Relaxed crystal structures

HoPd6Cu6 (Immm), relaxed in r2SCAN:
{"group": "Immm", "cell": {"a": 4.935, "b": 8.526, "c": 8.742}, "sites": [["Ho", "2a", 0, 0, 0], ["Pd", "4g", 0, 0.3417, 0], ["Pd", "4h", 0, 0.3136, 0.5], ["Pd", "4i", 0, 0, 0.3464], ["Cu", "4j", 0.5, 0, 0.2381], ["Cu", "8k", 0.25, 0.25, 0.25]]}

Sm4PdCu3 (Pmm2), relaxed in r2SCAN:
{"group": "Pmm2", "cell": {"a": 3.844, "b": 4.536, "c": 10.506}, "sites": [["Sm", "1a", 0, 0, 0], ["Sm", "1b", 0, 0.5, 0.2772], ["Sm", "1c", 0.5, 0, 0.4987], ["Sm", "1d", 0.5, 0.5, 0.7767], ["Pd", "1a", 0, 0, 0.7135], ["Cu", "1b", 0, 0.5, 0.564], ["Cu", "1c", 0.5, 0, 0.2054], ["Cu", "1d", 0.5, 0.5, 0.0699]]}

La2Pd4Cu3 (C2/m), relaxed in r2SCAN:
{"group": "C2/m", "cell": {"a": 5.226, "b": 9.099, "c": 7.014, "beta": 106.95}, "sites": [["La", "4i", 0.8752, 0, 0.2136], ["Pd", "8j", 0.8738, 0.3307, 0.1739], ["Cu", "2d", 0, 0.5, 0.5], ["Cu", "4f", 0.25, 0.25, 0.5]]}
